Relaxed structures from a DFT study of an O vacancy near the interface of amorphous Al2O3 on amorphous InGaZnO4

They can include metastable forms and reference structures, such as a clean host or a free molecule. Learned potentials proposed many of the starting structures, and made any amorphous part.

A periodic cell (Al52Ga20In20O157Zn20), relaxed in r2SCAN:
269
Lattice="11 0 0 0 11 0 0 0 25.6374" pbc="T T T"
O 7.581 9.507 0.237
O 0.286 9.932 0.19
Ga 8.286 3.745 0.324
O 5.554 7.151 0.365
In 2.535 3.962 0.505
Zn 3.603 0.556 0.689
Zn 7.003 0.297 0.761
Ga 5.659 5.32 1.035
O 8.883 5.365 1.026
In 3.518 7.523 1.11
O 1.362 7.739 1.116
In 9.425 9.12 1.075
O 5.909 3.291 1.157
In 10.905 6.153 1.18
O 3.81 5.394 1.312
O 3.118 2.231 1.631
O 9.11 2.684 1.605
O 3.324 9.822 1.57
O 0.411 0.967 1.727
Zn 0.006 2.898 1.684
Zn 1.447 9.688 1.843
O 0.924 4.513 2.15
O 5.763 0.348 2.32
O 8.739 10.682 2.392
O 9.626 7.552 2.519
Ga 5.748 2.177 2.564
O 6.357 5.649 2.788
Zn 8.391 5.854 2.923
Ga 10.323 0.337 3.071
O 4.284 7.728 3.073
Ga 2.815 2.073 3.434
Zn 8.835 2.923 3.513
O 0.345 9.753 3.469
In 4.226 9.92 3.491
O 1.04 6.761 3.684
O 7.13 2.149 3.789
O 4.558 2.756 3.878
Zn 4.955 4.778 3.937
Ga 1.309 4.918 3.968
Ga 10.702 7.998 3.984
O 2.857 0.404 4.14
In 7.333 10.989 4.133
O 9.348 4.623 4.195
O 1.547 3.043 4.284
Zn 2.86 7.162 4.303
In 6.016 7.385 4.314
O 5.988 9.45 4.446
O 10.064 1.514 4.45
O 3.173 5.228 4.572
O 7.918 6.953 4.987
Zn 1.548 10.229 5.03
O 2.932 8.892 5.122
O 8.738 10.099 5.427
Ga 5.685 2.517 5.491
O 6.149 4.323 5.48
Zn 0.117 2.994 5.646
O 10.644 8.184 5.784
O 6.527 0.968 5.922
O 0.824 4.965 5.894
In 8.295 5.041 5.933
O 5.004 6.889 6.12
In 9.734 0.591 6.442
In 2.768 4.18 6.449
O 4.11 2.451 6.59
In 8.625 8.299 6.588
O 0.794 10.812 6.733
Zn 0.256 6.584 6.761
O 9.709 2.685 7.003
In 3.842 8.367 6.953
Zn 2.692 1.002 7.069
O 1.478 2.597 7.149
Zn 5.658 5.454 7.313
O 4.1 10.488 7.331
O 9.369 6.362 7.384
O 1.721 7.728 7.625
O 7.396 4.464 7.746
In 6.288 10.913 7.67
O 6.992 8.92 7.814
Ga 0.763 9.332 7.874
O 8.389 0.478 8.102
O 4.014 4.598 8.126
In 8.05 2.598 8.468
Ga 4.367 2.743 8.541
O 6.032 1.919 8.633
O 10.073 9.088 8.645
In 0.203 3.096 8.756
Zn 8.471 5.571 8.989
O 3.214 1.273 9.124
O 4.162 8.408 9.072
O 5.953 6.171 9.216
Ga 3.791 10.314 9.23
O 1.887 9.836 9.345
O 9.389 3.868 9.612
Zn 2.231 7.683 9.594
In 6.291 8.201 9.649
O 10.79 1.274 9.752
In 9.252 10.898 9.944
O 1.699 3.912 9.954
O 5.524 10.539 9.977
Zn 1.504 0.564 10.115
Ga 4.643 5.295 10.147
Ga 9.974 7.923 10.153
O 8.315 7.071 10.259
O 4.552 3.41 10.397
O 0.5 6.976 10.415
Zn 6.033 1.468 10.597
O 7.994 1.52 10.604
O 3.196 6.405 10.718
Ga 2.85 2.965 11.12
O 9.778 9.39 11.339
In 1.249 5.354 11.542
In 9.271 2.824 11.566
O 2.167 1.369 11.718
O 3.344 9.33 11.819
O 5.447 5.921 11.933
Zn 7.535 6.191 11.914
Ga 4.216 7.509 11.922
O 5.87 8.523 11.909
O 0.004 3.672 12.149
Zn 4.993 10.387 12.109
O 5.219 1.287 12.349
O 8.168 4.456 12.434
O 2.782 4.168 12.502
O 10.136 1.171 12.897
Ga 0.981 1.274 13.103
Ga 9.806 8.874 13.105
Zn 4.316 4.907 13.209
O 8.306 7.683 13.221
Ga 2.295 9.094 13.322
O 3.255 7.296 13.466
O 0.565 8.24 13.468
Ga 6.699 8.48 13.625
O 0.639 5.556 13.669
Ga 5.938 1.993 13.829
Al 0.083 3.937 13.882
O 7.759 2.188 14.036
O 1.538 10.735 13.95
O 5.836 3.883 14.101
Al 7.926 3.995 14.092
O 6.359 10.206 14.1
O 1.069 2.58 14.396
O 9.522 9.862 14.622
Al 0.695 6.929 14.668
In 9.34 0.984 14.848
O 9.589 3.858 14.881
O 5.706 7.568 15.004
O 3.145 9.182 15.116
O 7.499 5.455 15.157
O 4.124 5.622 15.298
Al 3.684 7.439 15.262
Al 5.769 5.112 15.449
O 5.37 1.36 15.526
O 10.253 7.169 15.659
Al 1.971 10.387 15.662
Al 6.298 10.833 15.725
O 2.023 6.722 15.761
O 3.117 3.346 15.935
Al 8.706 6.42 16.09
Al 9.865 8.912 16.081
Al 1.454 2.472 16.157
Al 2.535 5.024 16.157
O 7.918 0.194 16.322
O 2.291 0.932 16.369
O 8.192 8.155 16.396
O 0.518 9.596 16.422
O 10.595 1.826 16.497
Al 4.572 2.618 16.544
O 0.771 4.221 16.477
Al 6.426 7.974 16.574
Al 9.924 3.536 16.7
O 5.756 3.984 16.843
O 5.746 9.595 16.911
O 8.127 2.71 17.221
O 8.929 5.079 17.249
O 4.05 7.637 17.286
Al 7.327 4.184 17.614
O 6.616 6.558 17.591
Al 7.927 1.087 17.834
O 2.805 10.098 17.773
O 2.691 5.204 17.934
Al 4.29 9.27 17.86
O 4.261 1.872 18.071
Al 1.07 9.495 18.134
Al 2.632 0.949 18.242
O 1.578 2.482 18.163
Al 2.92 6.854 18.433
O 10.301 3.427 18.549
Al 1.209 4.28 18.5
O 1.481 7.853 18.617
O 10.267 9.005 18.583
O 6.487 0.537 18.724
Al 10.909 1.739 18.694
O 9.339 0.746 18.819
O 0.88 0.141 18.862
O 0.145 5.688 18.853
Al 9.542 4.958 19.23
Al 7.307 6.455 19.189
O 7.482 4.631 19.329
O 8.977 6.785 19.339
Al 10.763 7.359 19.27
Al 5.071 1.495 19.603
O 4.756 9.352 19.588
Al 9.517 10.203 19.646
O 3.37 0.713 20.007
Al 6.308 10.165 19.997
O 3.618 6.723 20.083
O 1.873 4.237 20.321
O 7.983 9.82 20.347
O 6.108 6.379 20.434
O 0.438 1.872 20.5
O 5.972 2.832 20.474
Al 0.933 0.161 20.751
Al 6.137 4.586 20.847
O 1.917 9.638 20.759
O 5.704 0.467 21.013
O 9.78 4.687 20.97
O 0.074 7.41 21.011
Al 3.623 10.186 21.028
Al 2.945 5.432 21.064
O 10.353 10.406 21.141
Al 4.997 7.534 21.209
Al 1.294 3.009 21.46
O 6.183 8.863 21.582
O 4.38 4.544 21.668
Al 6.666 1.754 21.85
Al 0.067 5.748 21.847
Al 1.588 8.132 21.78
O 3.587 8.482 21.995
O 8.302 2.394 22.243
O 1.86 6.299 22.155
Al 7.668 9.606 22.152
O 7.179 4.854 22.317
Al 8.874 4.232 22.44
O 1.058 0.362 22.543
O 2.678 2.433 22.477
O 0.489 4.01 22.649
O 3.901 10.938 22.753
Al 4.12 3.322 22.925
Al 10.616 10.232 22.926
O 7.14 0.142 23.025
O 5.099 6.747 23.014
O 9.093 9.061 23.02
O 5.609 2.38 23.137
O 9.762 5.932 23.096
Al 2.5 0.842 23.311
O 0.747 8.811 23.275
Al 6.507 5.85 23.639
Al 4.135 8.117 23.649
Al 5.423 10.95 23.712
Al 9.267 7.446 23.796
Al 8.71 1.719 23.865
O 10.029 0.561 24.171
O 9.332 3.554 24.197
O 7.537 7.214 24.154
Al 0.107 3.953 24.346
O 5.38 9.243 24.265
O 4.036 3.513 24.667
O 2.822 8.036 24.748
O 2.181 0.565 24.973
Al 5.72 2.717 25.026
O 6.549 4.662 24.982
Al 1.029 8.384 25.024
O 5.232 0.88 25.223
O 7.519 2.021 25.17
O 0.971 5.2 25.199
O 10.246 7.67 25.243
Al 6.562 8.3 25.191
O 0.616 2.604 25.349
Al 0.475 0.77 25.512

A periodic cell (Al52Ga20In20O157Zn20, charge +2), relaxed in HSE06:
269
Lattice="11 0 0 0 11 0 0 0 25.6374" pbc="T T T"
O 0.246 9.906 0.204
Ga 8.33 3.682 0.315
O 7.567 9.479 0.274
O 5.545 7.166 0.363
In 2.55 3.962 0.498
Zn 6.871 0.241 0.674
Zn 3.566 0.565 0.655
Ga 5.655 5.329 1.015
O 8.901 5.307 1.025
In 10.909 6.123 1.144
In 3.519 7.524 1.082
O 1.364 7.715 1.105
In 9.408 9.088 1.077
O 5.911 3.286 1.174
O 3.809 5.4 1.299
O 3.086 2.231 1.632
O 9.13 2.651 1.635
O 3.326 9.829 1.572
O 0.417 0.93 1.726
Zn 0.031 2.867 1.651
Zn 1.448 9.691 1.81
O 0.902 4.498 2.177
O 5.777 0.334 2.321
O 9.649 7.51 2.506
O 8.79 10.581 2.487
Ga 5.798 2.153 2.562
O 6.351 5.666 2.787
Zn 8.394 5.802 2.889
O 4.3 7.735 3.047
Ga 10.357 0.304 3.082
Ga 2.85 2.05 3.433
Zn 8.859 2.878 3.529
O 0.391 9.726 3.475
In 4.244 9.916 3.461
O 1.078 6.738 3.704
O 7.154 2.091 3.809
O 4.598 2.718 3.872
Zn 4.986 4.734 3.927
Ga 10.741 7.974 3.94
Ga 1.356 4.9 3.964
O 2.89 0.385 4.144
In 7.361 10.952 4.138
O 9.281 4.596 4.224
O 1.625 3.036 4.329
Zn 2.894 7.144 4.269
In 6.006 7.387 4.288
O 5.998 9.443 4.413
O 10.116 1.477 4.475
O 3.213 5.21 4.57
O 7.875 6.957 5.002
Zn 1.583 10.2 5.026
O 2.962 8.865 5.112
Ga 5.717 2.476 5.489
O 6.165 4.286 5.481
O 8.726 10.104 5.492
Zn 0.161 2.968 5.665
O 10.611 8.143 5.73
O 0.862 4.939 5.892
In 8.244 5.064 5.921
O 6.588 0.954 5.956
O 5.035 6.896 6.112
In 2.8 4.106 6.399
In 9.76 0.567 6.462
O 4.164 2.404 6.594
In 8.635 8.271 6.554
Zn 0.269 6.578 6.706
O 0.795 10.769 6.72
In 3.856 8.356 6.924
O 9.768 2.622 7.037
Zn 2.77 0.994 7.083
O 1.521 2.563 7.169
Zn 5.64 5.441 7.333
O 4.143 10.456 7.286
O 9.377 6.354 7.353
O 1.72 7.745 7.605
O 7.43 4.453 7.738
In 6.362 10.882 7.675
O 7.063 8.884 7.817
Ga 0.809 9.354 7.918
O 4.008 4.562 8.043
O 8.442 0.467 8.136
In 8.085 2.587 8.469
Ga 4.423 2.759 8.56
O 6.09 1.936 8.682
O 10.13 9.107 8.678
In 0.242 3.038 8.777
Zn 8.53 5.547 8.973
O 4.189 8.388 9.021
O 3.318 1.228 9.126
O 5.942 6.163 9.232
Ga 3.873 10.29 9.176
O 1.968 9.823 9.35
O 9.417 3.815 9.61
Zn 2.251 7.649 9.557
In 6.285 8.19 9.622
O 10.933 1.177 9.664
O 5.67 10.455 9.796
In 9.362 10.916 9.95
O 1.668 3.931 9.967
Zn 1.646 0.547 10.165
O 8.338 7.059 10.229
Ga 9.981 7.93 10.16
Ga 4.684 5.331 10.262
O 4.513 3.471 10.38
O 0.498 6.976 10.404
Zn 6.134 1.292 10.589
O 8.09 1.474 10.621
O 3.223 6.462 10.731
Ga 2.844 3.035 11.144
O 9.753 9.394 11.333
In 9.247 2.84 11.629
In 1.208 5.373 11.558
O 2.19 1.434 11.752
Zn 7.551 6.216 11.921
Ga 4.218 7.567 11.94
O 5.876 8.546 11.875
O 3.371 9.388 11.907
O 5.453 5.957 11.968
O 10.984 3.694 12.161
O 5.292 1.292 12.32
O 8.162 4.478 12.437
Zn 4.952 10.409 12.425
O 2.779 4.26 12.488
O 10.155 1.194 12.911
Ga 0.997 1.296 13.136
Ga 9.798 8.903 13.113
O 8.299 7.721 13.184
Zn 4.258 5.027 13.3
Ga 2.269 9.095 13.369
O 3.274 7.297 13.482
O 0.544 8.25 13.481
Ga 6.686 8.461 13.617
O 0.591 5.588 13.656
Ga 5.938 2.075 13.811
Al 0.076 3.959 13.898
O 7.764 2.226 13.996
O 1.537 10.749 13.973
O 5.833 3.936 14.106
Al 7.928 4.038 14.107
O 6.257 10.186 14.081
O 1.089 2.62 14.396
O 9.501 9.89 14.617
Al 0.652 6.933 14.692
In 9.326 1.02 14.853
O 9.583 3.864 14.884
O 5.707 7.582 14.999
O 3.118 9.182 15.127
O 7.503 5.488 15.164
O 4.131 5.641 15.336
Al 3.665 7.447 15.293
O 5.342 1.391 15.475
Al 5.782 5.134 15.489
O 2.006 6.715 15.749
O 10.211 7.182 15.675
Al 1.959 10.396 15.7
Al 6.247 10.859 15.705
O 3.111 3.368 15.945
Al 9.846 8.93 16.074
Al 1.445 2.489 16.166
Al 2.52 5.032 16.185
Al 8.662 6.448 16.165
O 7.868 0.222 16.281
O 2.287 0.953 16.37
O 8.173 8.204 16.4
O 0.493 9.604 16.429
O 10.585 1.837 16.466
Al 4.559 2.626 16.544
O 0.762 4.231 16.481
Al 6.41 8.007 16.571
Al 9.921 3.54 16.706
O 5.764 3.977 16.85
O 5.707 9.619 16.89
O 8.13 2.692 17.225
O 8.914 5.064 17.263
O 4.04 7.646 17.293
Al 7.329 4.15 17.636
O 6.642 6.576 17.561
O 2.777 10.1 17.747
Al 7.914 1.069 17.824
Al 4.268 9.285 17.864
O 2.676 5.215 17.951
O 4.26 1.861 18.061
Al 1.046 9.493 18.144
Al 2.622 0.954 18.243
O 1.565 2.486 18.164
Al 1.2 4.28 18.518
Al 2.912 6.861 18.454
O 10.294 3.424 18.553
O 1.473 7.856 18.625
O 10.261 9 18.598
O 6.48 0.533 18.733
Al 10.901 1.739 18.708
O 9.335 0.727 18.793
O 0.874 0.144 18.868
O 0.139 5.683 18.869
Al 9.536 4.958 19.237
Al 7.299 6.449 19.179
O 7.458 4.633 19.334
O 8.969 6.778 19.319
Al 10.754 7.355 19.278
Al 5.064 1.491 19.6
O 4.742 9.363 19.588
Al 9.501 10.197 19.647
O 3.377 0.702 19.995
Al 6.293 10.171 20.017
O 3.615 6.721 20.096
O 1.872 4.234 20.331
O 7.968 9.813 20.346
O 6.104 6.395 20.43
O 0.43 1.869 20.503
O 5.941 2.851 20.469
Al 0.904 0.155 20.756
O 1.889 9.637 20.762
Al 6.119 4.603 20.852
O 5.72 0.487 21.032
O 9.76 4.689 20.976
O 0.052 7.405 21.019
Al 3.594 10.177 21.017
Al 2.935 5.434 21.078
O 10.323 10.409 21.146
Al 4.99 7.544 21.214
Al 1.285 3.006 21.461
O 6.162 8.894 21.588
O 4.369 4.552 21.696
Al 6.655 1.8 21.825
Al 0.051 5.741 21.846
Al 1.565 8.125 21.779
O 3.569 8.488 21.986
Al 7.666 9.615 22.148
O 8.286 2.407 22.239
O 1.839 6.3 22.156
O 7.16 4.854 22.325
O 1.029 0.353 22.544
O 2.659 2.425 22.488
Al 8.862 4.232 22.451
O 0.474 4.002 22.646
O 3.879 10.937 22.739
Al 4.106 3.306 22.927
Al 10.596 10.218 22.923
O 7.178 0.163 23.048
O 5.095 6.779 23.018
O 9.075 9.048 23.024
O 5.591 2.352 23.141
O 9.755 5.917 23.106
Al 2.474 0.827 23.302
O 0.725 8.8 23.281
Al 6.486 5.853 23.637
Al 4.131 8.158 23.637
Al 5.419 10.991 23.659
Al 8.646 1.651 23.832
Al 9.259 7.434 23.791
O 9.999 0.535 24.171
O 9.319 3.533 24.206
O 7.532 7.202 24.162
Al 0.095 3.913 24.336
O 5.388 9.279 24.252
O 4.024 3.489 24.672
O 2.823 8.063 24.748
O 2.146 0.527 24.96
Al 5.717 2.737 25.028
O 6.501 4.666 24.982
Al 1.018 8.379 25.02
O 5.219 0.878 25.211
O 7.505 2.023 25.173
O 0.973 5.139 25.214
O 10.233 7.649 25.25
Al 6.551 8.301 25.166
O 0.594 2.567 25.344
Al 0.44 0.743 25.493

A periodic cell (Al52Ga20In20O157Zn20), relaxed in HSE06:
269
Lattice="11 0 0 0 11 0 0 0 25.6374" pbc="T T T"
O 7.575 9.457 0.216
O 0.265 9.897 0.217
Ga 8.304 3.745 0.295
In 2.583 3.946 0.481
Zn 6.91 0.222 0.646
O 5.696 7.186 0.634
Zn 3.544 0.546 0.665
In 9.406 9.066 1.041
Ga 5.684 5.303 1.062
O 8.977 5.319 1.072
In 10.95 6.124 1.148
In 3.575 7.513 1.059
O 1.387 7.701 1.11
O 5.831 3.218 1.164
O 3.833 5.392 1.278
O 3.052 2.209 1.634
O 9.082 2.677 1.606
Zn 10.992 2.876 1.607
O 3.337 9.806 1.575
O 0.386 0.945 1.713
Zn 1.459 9.639 1.812
O 0.915 4.464 2.183
O 5.809 0.282 2.315
O 9.653 7.525 2.514
O 8.804 10.553 2.475
Ga 5.812 2.103 2.56
O 6.376 5.563 2.851
Zn 8.437 5.792 2.925
Ga 10.368 0.282 3.075
O 4.29 7.698 3.066
Ga 2.845 2.019 3.432
Zn 8.856 2.854 3.514
O 0.41 9.715 3.481
In 4.267 9.875 3.456
O 1.066 6.709 3.7
O 7.168 2.044 3.806
O 4.603 2.659 3.875
Ga 10.746 7.968 3.942
Zn 4.997 4.669 3.975
Ga 1.353 4.867 3.963
O 2.901 0.343 4.118
In 7.377 10.903 4.12
O 9.297 4.547 4.258
Zn 2.882 7.111 4.262
In 6.009 7.326 4.281
O 1.646 3.003 4.372
O 6.022 9.383 4.401
O 10.119 1.449 4.473
O 3.213 5.176 4.56
O 7.885 6.902 5.005
Zn 1.607 10.177 5.027
O 2.967 8.826 5.12
Ga 5.694 2.401 5.503
O 6.169 4.2 5.521
O 8.739 10.071 5.497
Zn 0.128 2.965 5.679
O 10.618 8.114 5.734
O 6.563 0.872 5.93
O 0.857 4.917 5.883
In 8.237 5.007 5.949
O 5.051 6.844 6.121
In 2.786 4.04 6.372
In 9.766 0.542 6.472
O 4.13 2.324 6.584
In 8.645 8.229 6.561
Zn 0.276 6.55 6.716
O 0.819 10.743 6.721
In 3.864 8.305 6.927
O 9.725 2.6 7.024
Zn 2.729 0.949 7.121
O 1.486 2.546 7.197
O 4.143 10.403 7.29
Zn 5.629 5.408 7.387
O 9.388 6.313 7.363
O 1.726 7.71 7.611
In 6.37 10.822 7.663
O 7.425 4.443 7.781
O 7.059 8.818 7.809
Ga 0.82 9.324 7.925
O 3.989 4.501 7.995
O 8.441 0.425 8.139
In 8.087 2.561 8.492
O 6.085 1.895 8.645
Ga 4.417 2.728 8.554
O 10.137 9.071 8.663
In 0.25 3.027 8.833
Zn 8.553 5.519 9.008
O 4.195 8.339 9.019
O 3.336 1.181 9.122
Ga 3.885 10.236 9.181
O 5.917 6.122 9.283
O 1.977 9.788 9.354
O 10.974 1.105 9.574
O 9.428 3.789 9.622
Zn 2.264 7.617 9.578
In 6.291 8.149 9.646
O 5.699 10.391 9.771
O 1.69 3.91 10.012
In 9.376 10.917 9.966
Zn 1.675 0.522 10.174
O 8.336 7.056 10.229
Ga 9.991 7.911 10.159
O 4.533 3.445 10.368
Ga 4.712 5.303 10.387
O 0.501 6.944 10.403
Zn 6.138 1.239 10.547
O 8.091 1.482 10.587
O 3.227 6.444 10.767
Ga 2.886 3.035 11.189
O 9.752 9.382 11.319
In 1.241 5.357 11.598
O 2.188 1.442 11.744
In 9.17 2.836 11.724
O 5.887 8.503 11.938
O 3.373 9.375 11.872
O 5.45 5.945 12.042
Zn 7.545 6.269 11.977
Ga 4.225 7.528 12
O 5.271 1.218 12.24
O 10.927 3.73 12.175
O 8.117 4.514 12.416
Zn 4.983 10.341 12.42
O 2.874 4.285 12.505
O 10.155 1.145 12.829
Ga 0.976 1.311 13.112
Ga 9.794 8.926 13.113
O 8.294 7.756 13.206
O 0.545 8.272 13.44
Ga 2.276 9.125 13.354
Zn 4.379 4.901 13.474
O 3.253 7.357 13.522
Ga 5.96 2.013 13.709
O 0.616 5.598 13.664
Ga 6.686 8.453 13.75
O 7.812 2.19 13.816
Al 10.996 4.002 13.923
O 1.528 10.772 13.947
O 5.877 3.808 14.026
Al 7.742 4.064 14.082
O 6.255 10.207 14.071
O 1.025 2.645 14.35
O 9.487 9.919 14.604
Al 0.657 6.972 14.666
In 9.309 1.041 14.807
O 9.472 3.894 14.853
O 7.446 5.588 15.059
O 3.102 9.236 15.117
O 5.727 7.641 15.187
Al 3.652 7.515 15.328
O 5.342 1.45 15.403
O 4.157 5.711 15.372
O 10.204 7.226 15.614
Al 1.95 10.445 15.687
Al 6.194 10.915 15.69
O 1.986 6.765 15.757
O 3.088 3.417 15.864
Al 5.846 5.773 15.929
Al 1.404 2.547 16.114
Al 2.503 5.067 16.132
Al 8.641 6.479 16.057
Al 9.831 8.962 16.071
O 7.839 0.277 16.235
O 2.242 1.019 16.316
O 10.532 1.883 16.407
Al 4.618 2.776 16.429
O 0.707 4.273 16.382
O 8.188 8.227 16.384
O 0.463 9.664 16.39
Al 9.854 3.577 16.672
O 5.754 4.144 16.827
O 5.546 9.736 16.81
Al 6.502 8.168 16.944
O 8.082 2.768 17.221
O 8.899 5.134 17.213
O 3.953 7.682 17.294
Al 7.305 4.257 17.638
O 2.726 10.174 17.69
Al 7.913 1.122 17.78
Al 4.193 9.322 17.847
O 4.306 1.938 17.937
O 2.597 5.231 17.896
O 1.531 2.544 18.11
Al 0.981 9.58 18.101
Al 2.641 1.058 18.155
Al 2.752 6.896 18.355
O 10.281 3.486 18.521
Al 1.128 4.327 18.495
O 1.382 7.951 18.58
O 10.188 9.078 18.567
O 6.493 0.522 18.651
Al 10.896 1.793 18.717
O 6.733 8.458 18.72
O 9.338 0.801 18.761
O 0.097 5.753 18.838
O 0.861 0.189 18.866
Al 9.466 5.043 19.217
Al 7.213 6.767 19.164
O 7.446 4.751 19.323
Al 10.697 7.428 19.276
O 8.944 6.822 19.364
Al 5.124 1.5 19.474
O 4.556 9.348 19.63
Al 9.491 10.289 19.659
Al 6.381 9.957 19.795
O 3.354 0.873 19.885
O 3.47 6.76 19.964
O 1.834 4.273 20.304
O 5.992 2.799 20.45
O 5.953 6.383 20.366
O 0.438 1.895 20.494
O 7.998 10.158 20.5
Al 0.967 0.179 20.745
Al 4.852 7.763 20.747
Al 6.134 4.618 20.794
O 5.579 0.35 20.884
O 9.773 4.698 20.943
O 2.066 9.748 20.856
Al 3.755 10.458 20.949
Al 2.936 5.466 21.028
O 0.121 7.451 20.997
O 10.436 10.352 21.099
Al 1.304 3.029 21.445
O 6.204 8.785 21.453
O 4.361 4.558 21.619
Al 6.598 1.661 21.812
Al 0.072 5.765 21.808
Al 1.669 8.157 21.77
O 3.624 8.264 22.008
Al 7.595 9.617 22.131
O 8.26 2.341 22.243
O 1.843 6.278 22.155
O 7.181 4.846 22.3
Al 8.868 4.196 22.386
O 2.679 2.45 22.482
O 0.996 0.429 22.556
O 0.456 3.988 22.631
O 3.865 10.941 22.752
Al 4.133 3.356 22.901
Al 10.602 10.218 22.882
O 6.997 0.104 23.004
O 9.052 9.065 22.992
O 5.604 2.392 23.118
O 9.79 5.929 23.081
Al 2.462 0.853 23.301
O 0.754 8.825 23.27
O 5.035 6.449 23.591
Al 4.15 7.914 23.629
Al 6.578 5.753 23.706
Al 5.351 10.836 23.72
Al 9.284 7.449 23.754
Al 8.695 1.715 23.858
O 9.982 0.519 24.178
O 9.313 3.536 24.189
O 7.585 7.152 24.185
O 5.367 9.13 24.236
Al 0.099 3.922 24.316
O 4.054 3.468 24.668
O 2.833 8.046 24.759
O 2.142 0.534 24.961
Al 5.712 2.645 25.011
Al 1.042 8.378 25.003
O 6.689 4.605 25.096
O 5.194 0.809 25.21
O 7.5 1.958 25.17
O 0.996 5.117 25.22
O 10.263 7.649 25.224
Al 6.558 8.211 25.179
O 0.566 2.558 25.321
Al 0.43 0.731 25.481
